Relaxed point defects in Cu4Ti3O8 (R-3m)

Each is one defect in a periodic cell, named by the atoms that it adds and removes. Nearby atoms may have rearranged, and its site needn't be the most stable one. Unless it was free, the lattice is the bulk crystal's, which may come from another functional.

O in place of one Cu atom (Cu23O49Ti18, charge +1, atomic moments summing to 1.9 μB), loosely relaxed in r2SCAN:
90
Lattice="2.9918 8.6365 -5.6779 8.9753 1.7273 5.6779 8.9753 -1.7273 -5.6779" pbc="T T T"
O 11.963 6.9 -9.533
Ti 10.326 7.572 -8.554
Ti 12.141 5.179 -8.491
O 8.882 3.345 -7.484
O 11.936 3.454 -7.489
O 10.606 6.085 -7.467
O 13.361 6.183 -7.468
O 7.339 6.237 -7.431
Cu 7.508 0.821 -5.679
Cu 10.411 0.969 -5.686
Cu 8.882 3.411 -5.667
Cu 11.938 3.421 -5.682
Cu 14.869 3.414 -5.661
Cu 10.545 6.005 -5.656
Cu 16.512 6.006 -5.651
Cu 14.953 8.578 -5.699
Cu 17.936 8.58 -5.688
Cu 13.43 6.178 -5.642
Cu 4.637 6.299 -5.591
Cu 7.386 6.368 -5.608
O 5.983 7.913 -5.124
O 13.37 0.611 -3.898
O 7.402 0.72 -3.87
O 10.643 0.718 -3.91
O 11.949 3.429 -3.87
O 5.972 3.475 -3.862
O 8.901 3.565 -3.864
O 14.866 3.628 -3.863
O 10.406 5.873 -3.855
O 19.584 6.054 -3.86
O 5.985 8.518 -3.92
O 9.014 8.591 -3.87
O 14.952 8.644 -3.875
O 17.868 8.748 -3.883
O 11.983 8.791 -3.872
O 4.375 5.933 -3.828
O 7.652 6.015 -3.844
O 16.325 5.98 -3.842
O 13.565 6.073 -3.821
Ti 6.198 1.727 -2.869
Ti 12.185 1.694 -2.913
Ti 10.302 -0.693 -2.756
Ti 4.348 4.119 -2.827
Ti 10.331 4.067 -2.813
Ti 16.309 4.165 -2.817
Ti 7.353 4.501 -2.805
Ti 13.329 4.512 -2.848
Ti 19.302 4.514 -2.836
Ti 9.229 6.867 -2.827
Ti 15.136 6.943 -2.817
Ti 7.565 9.387 -2.677
Ti 13.468 9.454 -2.748
O 11.987 -0.081 -1.853
O 2.933 -0.045 -1.937
O 10.626 2.498 -1.853
O 13.358 2.633 -1.853
O 14.978 -0.179 -1.819
O 8.881 -0.103 -1.811
O 5.979 0.003 -1.83
O 4.638 2.594 -1.824
O 16.551 2.634 -1.814
O 1.352 2.745 -1.817
O 7.382 2.717 -1.824
O 5.904 5.035 -1.795
O 11.886 4.966 -1.776
O 8.981 5.149 -1.8
O 14.912 5.208 -1.802
O 7.68 7.763 -1.787
O 10.423 7.863 -1.813
O 13.628 7.9 -1.732
Cu 6.075 0.032 -0.013
Cu 8.972 0.012 0
Cu 17.82 0.04 0.006
Cu 4.572 2.546 -0.01
Cu 10.466 2.529 -0.036
Cu 7.423 2.629 -0.011
Cu 13.53 2.631 -0.045
Cu 11.854 5.076 0.034
Cu 14.942 5.111 0.005
Cu 8.973 5.203 0.013
Cu 10.486 7.851 0.006
O 7.597 2.561 1.798
O 10.318 2.551 1.772
O 13.647 2.599 1.764
O 8.925 5.223 1.822
O 11.88 5.322 1.824
Ti 7.516 0.951 2.694
Ti 13.344 1.089 2.818
Ti 9.133 3.479 2.839
O 8.967 1.753 3.864

O in place of one Cu atom (Cu23O49Ti18, charge -1, atomic moments summing to 1.9 μB), loosely relaxed in r2SCAN:
90
Lattice="2.9918 8.6365 -5.6779 8.9753 1.7273 5.6779 8.9753 -1.7273 -5.6779" pbc="T T T"
O 11.994 6.968 -9.539
Ti 11.785 5.236 -8.643
Ti 13.502 7.616 -8.491
Ti 7.567 7.595 -8.441
O 10.57 6.123 -7.558
O 9.047 3.359 -7.5
O 11.997 3.493 -7.521
O 7.367 6.016 -7.515
O 13.329 6.055 -7.513
Cu 10.401 6.049 -5.761
Cu 10.482 0.915 -5.652
Cu 9.062 3.443 -5.678
Cu 11.959 3.437 -5.699
Cu 6.015 3.491 -5.674
Cu 7.464 5.924 -5.7
Cu 13.486 5.919 -5.712
Cu 4.575 6.027 -5.698
Cu 16.309 6.044 -5.746
Cu 7.497 1.045 -5.649
Cu 11.905 8.66 -5.552
O 10.311 5.961 -3.961
O 13.272 0.879 -3.906
O 11.977 3.447 -3.869
O 9.033 3.544 -3.856
O 15.026 3.565 -3.867
O 7.562 5.858 -3.891
O 13.562 5.898 -3.896
O 19.555 5.898 -3.905
O 4.368 6.022 -3.902
O 16.309 5.982 -3.926
O 14.989 8.635 -3.884
O 5.993 8.793 -3.896
O 18 8.827 -3.867
O 10.54 0.779 -3.838
O 7.356 0.881 -3.843
O 6.01 3.438 -3.848
O 9.023 8.651 -3.831
O 11.963 8.831 -3.712
Ti 7.614 -0.705 -2.903
Ti 13.587 4.122 -2.855
Ti 10.583 4.51 -2.865
Ti 8.761 6.915 -2.91
Ti 14.77 6.906 -2.902
Ti 5.795 1.716 -2.801
Ti 11.754 1.717 -2.806
Ti 7.608 4.108 -2.819
Ti 1.634 4.163 -2.845
Ti 4.613 4.514 -2.836
Ti 16.587 4.493 -2.819
Ti 10.574 9.403 -2.387
O 10.298 7.561 -1.885
O 7.553 7.86 -1.87
O 3.088 -0.17 -1.82
O 14.834 -0.082 -1.838
O 6.004 -0.002 -1.792
O 11.974 -0.004 -1.828
O 13.33 2.615 -1.795
O 1.415 2.681 -1.783
O 4.57 2.727 -1.832
O 10.568 2.733 -1.808
O 16.599 2.757 -1.783
O 6.049 5.055 -1.81
O 12.028 5.051 -1.828
O 8.98 5.169 -1.825
O 14.966 5.181 -1.824
O 13.608 7.851 -1.825
O 8.992 -0.169 -1.714
O 7.326 2.634 -1.708
O 10.598 9.427 -0.364
Cu 10.468 7.566 -0.06
Cu 3.11 -0.001 -0.02
Cu 6.104 0.032 0.03
Cu 12.054 0.003 -0.017
Cu 14.984 0.041 -0.015
Cu 13.494 2.462 0.003
Cu 4.416 2.64 -0.033
Cu 10.476 2.682 -0.006
Cu 6.068 5.197 -0.003
Cu 9.023 5.191 -0.006
Cu 12.029 5.245 -0.024
Cu 7.437 2.494 0.125
O 13.594 2.493 1.812
O 10.365 2.603 1.789
O 9.008 5.195 1.812
O 12.043 5.33 1.785
O 7.578 2.456 1.955
Ti 4.544 1.003 2.659
Ti 10.508 1.054 2.825
Ti 8.833 3.438 2.883
O 9.162 1.863 3.909

O in place of one Cu atom (Cu23O49Ti18, charge -3), loosely relaxed in r2SCAN:
90
Lattice="2.9918 8.6365 -5.6779 8.9753 1.7273 5.6779 8.9753 -1.7273 -5.6779" pbc="T T T"
O 11.994 6.974 -9.535
Ti 11.804 5.233 -8.651
Ti 13.486 7.637 -8.464
O 10.572 6.112 -7.564
O 9.041 3.378 -7.502
O 12.006 3.493 -7.527
O 7.374 6.041 -7.53
O 13.332 6.056 -7.507
Cu 10.396 6.027 -5.776
Cu 6.044 3.444 -5.67
Cu 9.046 3.42 -5.676
Cu 11.981 3.444 -5.706
Cu 7.484 5.904 -5.715
Cu 13.495 5.907 -5.709
Cu 4.556 6.038 -5.69
Cu 16.348 6.059 -5.746
Cu 10.453 0.95 -5.643
Cu 7.479 1.025 -5.64
Cu 11.883 8.648 -5.525
O 10.311 5.911 -3.986
O 13.253 0.881 -3.918
O 11.979 3.449 -3.88
O 9.026 3.506 -3.852
O 15.027 3.572 -3.866
O 7.566 5.816 -3.9
O 13.577 5.916 -3.894
O 19.576 5.909 -3.906
O 4.387 6.028 -3.894
O 16.318 5.989 -3.923
O 14.97 8.624 -3.888
O 5.937 8.812 -3.91
O 18.031 8.829 -3.855
O 10.512 0.798 -3.832
O 7.356 0.883 -3.827
O 6.01 3.415 -3.843
O 8.987 8.625 -3.84
O 11.979 8.839 -3.682
Ti 7.595 -0.728 -2.908
Ti 13.577 4.133 -2.853
Ti 8.765 6.922 -2.887
Ti 14.779 6.914 -2.873
Ti 5.809 1.698 -2.767
Ti 11.769 1.711 -2.827
Ti 7.607 4.103 -2.829
Ti 4.617 4.5 -2.848
Ti 10.578 4.502 -2.848
Ti 16.593 4.489 -2.828
Ti 16.521 9.342 -2.844
Ti 10.549 9.416 -2.248
O 10.257 7.484 -1.901
O 7.504 7.845 -1.889
O 3.11 -0.169 -1.83
O 14.736 -0.079 -1.844
O 6.004 -0.013 -1.787
O 11.954 0.006 -1.834
O 13.332 2.626 -1.81
O 1.432 2.742 -1.773
O 4.569 2.727 -1.829
O 10.582 2.729 -1.815
O 16.604 2.768 -1.773
O 6.042 5.045 -1.805
O 8.973 5.132 -1.836
O 12.044 5.053 -1.844
O 14.975 5.183 -1.82
O 13.611 7.858 -1.811
O 8.979 -0.179 -1.691
O 7.319 2.628 -1.689
O 10.63 9.441 -0.464
Cu 10.474 7.475 -0.054
Cu 3.075 0.036 -0.034
Cu 6.09 0.025 0.03
Cu 12.178 0.024 -0.024
Cu 14.88 0.078 0.002
Cu 13.513 2.444 -0.008
Cu 4.409 2.637 -0.036
Cu 10.521 2.731 -0.014
Cu 6.06 5.195 0
Cu 9.11 5.238 -0.011
Cu 11.986 5.254 -0.032
Cu 7.435 2.47 0.148
O 13.6 2.507 1.816
O 10.37 2.627 1.774
O 8.997 5.198 1.816
O 12.072 5.328 1.791
O 7.582 2.468 1.987
Ti 4.536 0.981 2.653
Ti 10.486 1.062 2.816
Ti 10.607 5.912 2.785
Ti 8.85 3.444 2.887
O 9.249 1.932 3.925

O in place of one Cu atom (Cu23O49Ti18, charge -2, atomic moments summing to 1 μB), loosely relaxed in r2SCAN:
90
Lattice="2.9918 8.6365 -5.6779 8.9753 1.7273 5.6779 8.9753 -1.7273 -5.6779" pbc="T T T"
O 11.991 6.97 -9.552
Ti 11.79 5.232 -8.667
Ti 7.56 7.611 -8.455
Ti 13.499 7.615 -8.501
O 10.562 6.107 -7.581
O 9.051 3.36 -7.507
O 11.996 3.494 -7.525
O 7.377 6.025 -7.52
O 13.322 6.053 -7.515
Cu 10.394 6.021 -5.786
Cu 9.061 3.437 -5.683
Cu 11.955 3.443 -5.703
Cu 6.01 3.479 -5.675
Cu 7.481 5.925 -5.705
Cu 13.489 5.919 -5.714
Cu 4.567 6.006 -5.698
Cu 16.328 6.052 -5.741
Cu 10.456 0.935 -5.637
Cu 7.462 1.019 -5.646
Cu 11.892 8.653 -5.534
O 10.317 5.926 -3.989
O 13.237 0.891 -3.914
O 11.971 3.447 -3.874
O 9.029 3.533 -3.86
O 15.029 3.564 -3.87
O 7.574 5.859 -3.893
O 13.574 5.9 -3.899
O 19.578 5.878 -3.923
O 4.379 6.018 -3.902
O 16.318 5.979 -3.921
O 14.985 8.637 -3.883
O 5.979 8.8 -3.893
O 18.001 8.856 -3.859
O 10.512 0.784 -3.824
O 7.353 0.89 -3.832
O 6.009 3.439 -3.848
O 9.028 8.664 -3.815
O 11.974 8.832 -3.693
Ti 7.604 -0.715 -2.903
Ti 13.583 4.119 -2.856
Ti 1.638 4.157 -2.868
Ti 10.586 4.51 -2.855
Ti 8.778 6.928 -2.904
Ti 14.786 6.907 -2.907
Ti 5.803 1.712 -2.795
Ti 11.749 1.722 -2.806
Ti 7.608 4.111 -2.831
Ti 4.612 4.51 -2.826
Ti 16.591 4.482 -2.818
Ti 10.548 9.396 -2.321
O 14.802 -0.009 -1.866
O 10.332 7.494 -1.926
O 7.569 7.876 -1.866
O 3.088 -0.172 -1.811
O 6.006 0.006 -1.778
O 11.957 0.002 -1.83
O 13.321 2.618 -1.798
O 1.42 2.7 -1.769
O 4.576 2.735 -1.826
O 10.566 2.741 -1.8
O 16.597 2.759 -1.778
O 6.05 5.064 -1.813
O 12.045 5.051 -1.837
O 8.98 5.161 -1.833
O 14.971 5.178 -1.827
O 13.62 7.838 -1.821
O 8.971 -0.182 -1.696
O 7.33 2.651 -1.699
O 10.493 9.342 -0.424
Cu 10.538 7.466 -0.086
Cu 3.112 0.007 -0.014
Cu 12.067 0.026 -0.018
Cu 6.11 0.056 0.044
Cu 14.958 0.161 -0.019
Cu 13.501 2.461 0.007
Cu 4.391 2.645 -0.034
Cu 10.489 2.695 0.005
Cu 6.072 5.208 -0.007
Cu 9.046 5.185 -0.011
Cu 12.051 5.225 -0.026
Cu 7.44 2.496 0.132
O 13.586 2.513 1.828
O 10.368 2.605 1.801
O 9.009 5.187 1.81
O 12.063 5.313 1.79
O 7.589 2.47 1.96
Ti 4.557 1.024 2.682
Ti 10.492 1.044 2.835
Ti 8.84 3.427 2.896
O 9.172 1.871 3.933

O in place of one Ti atom (Cu24O49Ti17, charge -2), loosely relaxed in r2SCAN:
90
Lattice="2.9918 8.6365 -5.6779 8.9753 1.7273 5.6779 8.9753 -1.7273 -5.6779" pbc="T T T"
O 12.018 6.91 -9.578
Ti 11.844 5.192 -8.544
Ti 13.57 7.681 -8.508
O 12.012 3.489 -7.482
O 10.647 6.149 -7.508
O 13.389 6.119 -7.491
O 9.06 3.275 -7.435
O 7.571 6.122 -7.331
Cu 10.5 0.793 -5.682
Cu 7.497 0.913 -5.668
Cu 12.089 3.526 -5.665
Cu 10.432 6.12 -5.708
Cu 13.43 6.207 -5.652
Cu 16.5 6.175 -5.742
Cu 5.97 8.592 -5.713
Cu 9.058 8.601 -5.691
Cu 15.064 8.587 -5.734
Cu 8.969 3.443 -5.623
Cu 6.113 3.492 -5.58
Cu 14.844 3.537 -5.64
Cu 7.493 5.917 -5.57
O 16.563 5.902 -3.988
O 4.38 5.983 -3.953
O 15.021 8.722 -3.963
O 10.606 0.804 -3.876
O 7.329 0.854 -3.865
O 13.357 0.937 -3.877
O 11.954 3.523 -3.859
O 14.85 3.815 -3.852
O 19.593 5.941 -3.851
O 10.219 6.055 -3.903
O 8.98 8.633 -3.879
O 11.943 8.781 -3.947
O 18.051 8.756 -3.894
O 6.048 8.851 -3.923
O 6.003 3.437 -3.784
O 8.958 3.625 -3.815
O 7.484 5.913 -3.763
O 13.096 6.034 -3.838
Ti 10.51 4.478 -2.955
Ti 7.549 -0.722 -2.926
Ti 4.544 4.432 -2.927
Ti 16.494 4.543 -2.905
Ti 5.74 1.649 -2.808
Ti 11.815 1.822 -2.841
O 13.93 6.672 -2.798
Ti 8.72 6.921 -2.824
Ti 16.503 9.148 -2.804
Ti 10.579 9.344 -2.772
Ti 1.538 4.193 -2.712
Ti 7.524 4.165 -2.654
Ti 13.563 4.404 -2.578
O 13.264 7.701 -1.981
O 9.039 -0.126 -1.881
O 12.007 0.047 -1.861
O 10.531 2.73 -1.852
O 7.517 7.969 -1.868
O 2.941 -0.33 -1.82
O 15.009 -0.133 -1.841
O 6.005 -0.046 -1.826
O 1.407 2.579 -1.81
O 7.318 2.57 -1.757
O 16.608 2.592 -1.793
O 4.549 2.673 -1.811
O 13.263 2.705 -1.782
O 5.974 5.001 -1.752
O 11.88 5.07 -1.753
O 8.965 5.215 -1.774
O 10.27 7.787 -1.792
O 15.119 4.867 -1.626
Cu 8.986 0.031 -0.078
Cu 13.398 7.559 -0.123
Cu 0.101 -0.002 -0.035
Cu 15.018 0.01 -0.029
Cu 7.456 2.467 0.036
Cu 13.374 2.549 0.024
Cu 4.488 2.702 -0.006
Cu 10.421 2.674 -0.048
Cu 9.096 5.198 0.034
Cu 10.427 7.692 0.019
Cu 11.95 5.197 0.052
O 7.574 2.465 1.836
O 10.34 2.543 1.755
O 13.55 2.48 1.82
O 9.013 5.161 1.845
O 12.008 5.326 1.859
Ti 10.609 0.921 2.599
Ti 4.599 1.072 2.726
Ti 8.812 3.442 2.844
O 9.033 1.658 3.831

O in place of one Ti atom (Cu24O49Ti17, charge -4), loosely relaxed in r2SCAN:
90
Lattice="2.9918 8.6365 -5.6779 8.9753 1.7273 5.6779 8.9753 -1.7273 -5.6779" pbc="T T T"
O 11.981 6.913 -9.581
Ti 11.944 5.161 -8.527
O 13.476 6.128 -7.693
O 9.13 3.353 -7.465
O 12.021 3.438 -7.46
O 10.698 6.099 -7.478
O 7.552 6.159 -7.322
Cu 13.459 5.928 -5.921
Cu 16.461 6.083 -5.76
Cu 7.517 0.921 -5.669
Cu 10.508 0.865 -5.657
Cu 9.047 3.439 -5.651
Cu 10.365 6.053 -5.699
Cu 9.028 8.602 -5.665
Cu 14.972 8.624 -5.687
Cu 18.012 8.601 -5.662
Cu 6.08 3.346 -5.587
Cu 11.963 3.382 -5.647
Cu 14.96 3.496 -5.63
Cu 7.488 5.954 -5.565
Cu 4.373 6.153 -5.564
O 12.89 5.748 -4.222
O 16.615 5.896 -4.006
O 6.063 8.887 -3.975
O 7.381 0.775 -3.853
O 19.688 5.962 -3.887
O 10.167 6.052 -3.897
O 8.957 8.632 -3.854
O 14.953 8.716 -3.904
O 18.059 8.729 -3.854
O 11.906 8.79 -3.902
O 10.611 0.855 -3.847
O 13.347 0.931 -3.834
O 6.019 3.398 -3.791
O 11.92 3.422 -3.838
O 8.983 3.59 -3.839
O 14.961 3.756 -3.848
O 4.465 5.906 -3.792
O 7.468 5.878 -3.763
O 13.816 6.318 -3.271
Ti 10.532 -0.864 -2.983
Ti 13.542 -0.67 -2.932
Ti 5.832 1.62 -2.852
Ti 10.565 4.49 -2.937
Ti 7.518 -0.801 -2.824
Ti 1.562 4.159 -2.798
Ti 4.569 4.343 -2.789
Ti 13.576 4.505 -2.829
Ti 16.517 4.631 -2.794
Ti 8.704 6.905 -2.822
Ti 16.451 9.168 -2.822
Ti 13.558 9.485 -2.837
Ti 11.885 1.844 -2.652
Ti 7.568 4.116 -2.717
Ti 10.562 9.348 -2.74
O 3.109 -0.13 -1.894
O 7.47 7.934 -1.882
O 9.055 -0.172 -1.838
O 14.959 -0.157 -1.795
O 6.023 -0.044 -1.8
O 11.98 0.018 -1.828
O 7.385 2.539 -1.775
O 4.613 2.603 -1.78
O 1.425 2.652 -1.786
O 13.292 2.747 -1.787
O 16.637 2.699 -1.795
O 10.528 2.756 -1.775
O 11.867 5.109 -1.782
O 8.961 5.189 -1.791
O 10.233 7.765 -1.8
O 6.032 4.946 -1.729
O 15.068 5.029 -1.667
O 13.259 8.283 -1.587
Cu 3.088 0.138 -0.102
Cu 8.974 0.043 -0.035
Cu 17.877 0.041 -0.03
Cu 7.433 2.459 0.026
Cu 13.462 2.543 -0.013
Cu 4.501 2.642 0.031
Cu 10.396 2.654 0.035
Cu 9.026 5.231 0.019
Cu 11.982 5.241 0.025
Cu 10.47 7.707 -0.003
O 7.455 2.473 1.832
O 13.636 2.48 1.771
O 10.243 2.586 1.832
O 9.016 5.209 1.826
O 12.052 5.297 1.843
Ti 8.751 3.457 2.73
O 8.877 1.825 3.844

O in place of one Ti atom (Cu24O49Ti17, charge -3, atomic moments summing to 0.9 μB), loosely relaxed in r2SCAN:
90
Lattice="2.9918 8.6365 -5.6779 8.9753 1.7273 5.6779 8.9753 -1.7273 -5.6779" pbc="T T T"
O 11.987 6.919 -9.583
Ti 11.897 5.175 -8.534
O 13.459 6.119 -7.67
O 9.113 3.348 -7.461
O 12 3.456 -7.46
O 10.687 6.119 -7.481
O 7.562 6.156 -7.325
Cu 13.485 5.934 -5.895
Cu 16.458 6.088 -5.761
Cu 7.503 0.93 -5.682
Cu 10.5 0.858 -5.666
Cu 10.318 6.055 -5.713
Cu 9.038 8.602 -5.67
Cu 18.017 8.599 -5.665
Cu 6.107 3.372 -5.57
Cu 9.038 3.42 -5.644
Cu 11.95 3.375 -5.649
Cu 14.908 3.51 -5.611
Cu 7.506 5.95 -5.568
Cu 4.39 6.193 -5.575
O 12.99 5.764 -4.179
O 16.563 5.878 -4.008
O 6.069 8.877 -3.979
O 7.373 0.807 -3.863
O 10.62 0.84 -3.858
O 10.206 6.023 -3.901
O 19.656 5.962 -3.888
O 8.97 8.626 -3.861
O 14.978 8.713 -3.912
O 18.075 8.738 -3.86
O 11.927 8.768 -3.912
O 13.359 0.928 -3.838
O 6.003 3.42 -3.777
O 11.915 3.437 -3.842
O 8.968 3.582 -3.83
O 14.892 3.784 -3.834
O 4.447 5.93 -3.801
O 7.482 5.88 -3.765
O 13.769 6.398 -3.227
Ti 10.555 -0.895 -2.971
Ti 13.566 -0.672 -2.926
Ti 10.53 4.459 -2.93
Ti 13.58 9.477 -2.858
Ti 7.54 -0.751 -2.849
Ti 5.8 1.637 -2.838
Ti 1.555 4.161 -2.799
Ti 4.554 4.376 -2.796
Ti 16.518 4.611 -2.794
Ti 8.719 6.906 -2.826
Ti 16.484 9.165 -2.826
Ti 10.583 9.335 -2.759
Ti 11.873 1.824 -2.697
Ti 7.55 4.128 -2.7
Ti 13.559 4.468 -2.721
O 9.067 -0.157 -1.85
O 3.101 -0.141 -1.897
O 7.488 7.929 -1.883
O 14.974 -0.164 -1.798
O 6.03 -0.033 -1.806
O 11.993 0.014 -1.836
O 7.363 2.549 -1.767
O 1.41 2.643 -1.794
O 4.588 2.625 -1.779
O 10.533 2.733 -1.785
O 13.29 2.735 -1.788
O 16.622 2.691 -1.812
O 11.869 5.096 -1.785
O 8.959 5.189 -1.786
O 10.25 7.758 -1.808
O 6.018 4.965 -1.714
O 15.064 5.012 -1.65
O 13.299 8.225 -1.616
Cu 3.051 0.105 -0.108
Cu 8.996 0.049 -0.049
Cu 12.018 0.028 -0.017
Cu 17.889 0.036 -0.032
Cu 7.433 2.462 0.031
Cu 13.463 2.538 -0.012
Cu 4.5 2.645 0.029
Cu 10.405 2.622 0.023
Cu 9.037 5.237 0.022
Cu 11.979 5.24 0.025
Cu 10.465 7.707 -0.008
O 7.476 2.46 1.835
O 13.627 2.484 1.774
O 10.254 2.57 1.822
O 9.008 5.204 1.826
O 12.044 5.311 1.843
Ti 8.771 3.444 2.742
O 8.9 1.799 3.843

Cu in place of one O atom (Cu25O47Ti18, charge +1), loosely relaxed in r2SCAN:
90
Lattice="2.9918 8.6365 -5.6779 8.9753 1.7273 5.6779 8.9753 -1.7273 -5.6779" pbc="T T T"
O 11.924 6.827 -9.532
Ti 11.77 5.112 -8.505
Ti 13.432 7.579 -8.356
O 9.055 3.215 -7.467
O 11.959 3.408 -7.457
O 7.436 6.198 -7.502
O 10.554 6.189 -7.477
O 13.276 6.028 -7.43
Cu 9.111 -1.559 -5.669
Cu 16.477 6.021 -5.687
Cu 7.578 6.083 -5.698
Cu 10.442 6.18 -5.662
Cu 9.042 8.538 -5.693
Cu 14.93 8.612 -5.712
Cu 7.702 0.826 -5.647
Cu 10.444 0.795 -5.646
Cu 11.771 3.051 -5.644
Cu 9.138 3.169 -5.635
Cu 4.543 6.014 -5.649
Cu 13.47 6.129 -5.637
O 13.253 0.816 -3.887
O 6.002 3.481 -3.857
O 12.056 3.488 -3.858
O 15.02 3.614 -3.874
O 7.663 5.966 -3.885
O 10.372 5.999 -3.858
O 16.418 5.952 -3.86
O 8.96 8.612 -3.883
O 14.978 8.621 -3.885
O 11.903 8.716 -3.89
O 5.89 8.819 -3.896
O 17.917 8.839 -3.939
O 7.403 0.847 -3.823
O 9.036 3.553 -3.831
O 19.525 5.917 -3.848
O 4.327 6.025 -3.834
O 13.671 6.042 -3.843
Cu 9.505 1.431 -3.6
Ti 7.39 -0.902 -2.989
Ti 13.569 4.403 -2.989
Ti 7.543 4.318 -2.926
Ti 10.596 4.446 -2.876
Ti 13.37 9.287 -2.87
Ti 1.608 4.129 -2.841
Ti 4.574 4.459 -2.819
Ti 15.209 6.902 -2.827
Ti 5.975 1.789 -2.711
Ti 12.15 1.815 -2.654
Ti 16.556 4.22 -2.695
Ti 8.935 6.93 -2.723
O 14.872 -0.14 -1.871
O 9.04 -0.048 -1.909
O 11.931 -0.002 -1.864
O 1.443 2.526 -1.895
O 10.583 2.571 -1.909
O 2.932 -0.126 -1.84
O 5.972 0.012 -1.825
O 16.65 2.584 -1.805
O 4.634 2.718 -1.79
O 7.402 2.69 -1.813
O 13.445 2.728 -1.773
O 12.006 5.03 -1.812
O 6.054 5.073 -1.824
O 9.013 5.183 -1.817
O 15.04 5.186 -1.805
O 13.65 7.809 -1.786
O 7.549 7.871 -1.84
O 10.311 7.866 -1.785
Cu 8.987 0.028 -0.061
Cu 14.853 0.016 -0.063
Cu 10.433 2.433 -0.083
Cu 2.864 0.134 -0.037
Cu 4.307 2.585 -0.018
Cu 7.542 2.584 -0.007
Cu 13.501 2.669 0.037
Cu 6.084 5.207 -0.012
Cu 8.923 5.208 -0.009
Cu 12.058 5.221 -0.017
Cu 14.89 5.187 0.006
Cu 10.387 7.732 0.026
O 10.341 2.401 1.734
O 7.587 2.476 1.803
O 13.616 2.603 1.839
O 9.012 5.118 1.8
O 12.049 5.335 1.793
Ti 4.451 0.85 2.675
Ti 9.071 3.347 2.722
Ti 13.346 1.022 2.846
Ti 7.422 0.91 2.893
O 8.981 1.671 3.861

Cu in place of one O atom (Cu25O47Ti18, charge +3), loosely relaxed in r2SCAN:
90
Lattice="2.9918 8.6365 -5.6779 8.9753 1.7273 5.6779 8.9753 -1.7273 -5.6779" pbc="T T T"
O 12.012 6.844 -9.504
Ti 11.893 5.055 -8.635
Ti 10.376 7.592 -8.604
Ti 10.431 2.518 -8.326
Ti 13.456 7.512 -8.193
O 8.926 3.258 -7.507
O 11.979 3.39 -7.481
O 10.59 6.054 -7.529
O 7.465 6.21 -7.507
O 13.329 5.913 -7.402
Cu 9.092 -1.611 -5.653
Cu 7.615 0.813 -5.697
Cu 8.984 3.43 -5.702
Cu 12.006 3.352 -5.656
Cu 6.056 3.451 -5.677
Cu 14.891 3.461 -5.682
Cu 4.583 5.995 -5.677
Cu 16.436 6.043 -5.747
Cu 7.553 6.093 -5.691
Cu 10.44 6.111 -5.715
Cu 9.105 8.577 -5.698
Cu 13.48 6.049 -5.604
Cu 11.949 8.569 -5.64
Cu 10.162 0.983 -5.535
O 17.95 8.821 -3.968
O 7.554 0.77 -3.858
O 13.139 0.888 -3.912
O 6.032 3.435 -3.861
O 14.872 3.632 -3.869
O 8.984 3.658 -3.895
O 4.369 5.92 -3.875
O 16.37 5.944 -3.928
O 7.602 6.03 -3.872
O 10.33 6.084 -3.898
O 15 8.642 -3.871
O 8.958 8.673 -3.895
O 5.767 8.952 -3.921
O 12.031 3.496 -3.84
O 19.548 5.868 -3.848
O 13.614 6.092 -3.801
O 11.867 8.737 -3.824
Cu 9.118 1.623 -3.124
Ti 4.443 4.229 -2.979
Ti 10.502 4.468 -3.037
Ti 16.418 4.106 -2.873
Ti 13.37 9.273 -2.868
Ti 4.382 -0.692 -2.817
Ti 7.423 4.479 -2.834
Ti 13.463 4.547 -2.844
Ti 15.253 6.907 -2.836
Ti 6.057 1.753 -2.701
Ti 8.946 7.002 -2.723
Ti 12.211 1.857 -2.592
O 10.505 2.467 -2.022
O 14.799 -0.07 -1.92
O 7.526 2.649 -1.856
O 7.493 7.937 -1.899
O 9.004 -0.185 -1.795
O 2.947 -0.104 -1.85
O 6.034 -0.025 -1.83
O 11.929 0.027 -1.839
O 1.361 2.577 -1.752
O 4.698 2.648 -1.793
O 16.578 2.603 -1.842
O 5.991 5.007 -1.807
O 11.873 5 -1.798
O 9.004 5.232 -1.84
O 15.036 5.198 -1.816
O 13.671 7.815 -1.799
O 10.263 7.936 -1.761
O 13.453 2.791 -1.715
Cu 14.851 0.081 -0.104
Cu 2.818 0.162 -0.053
Cu 10.377 2.411 -0.148
Cu 11.962 0.017 -0.016
Cu 7.59 2.604 -0.024
Cu 4.4 2.655 -0.017
Cu 11.903 5.131 0.018
Cu 9.058 5.2 -0.021
Cu 10.378 7.726 0.034
Cu 13.556 2.667 0.073
O 10.356 2.422 1.695
O 7.613 2.526 1.801
O 9.017 5.128 1.799
O 11.941 5.258 1.835
O 13.711 2.605 1.855
Ti 4.421 0.87 2.63
Ti 9.146 3.365 2.703
Ti 7.402 0.999 2.914
O 8.993 1.717 3.868
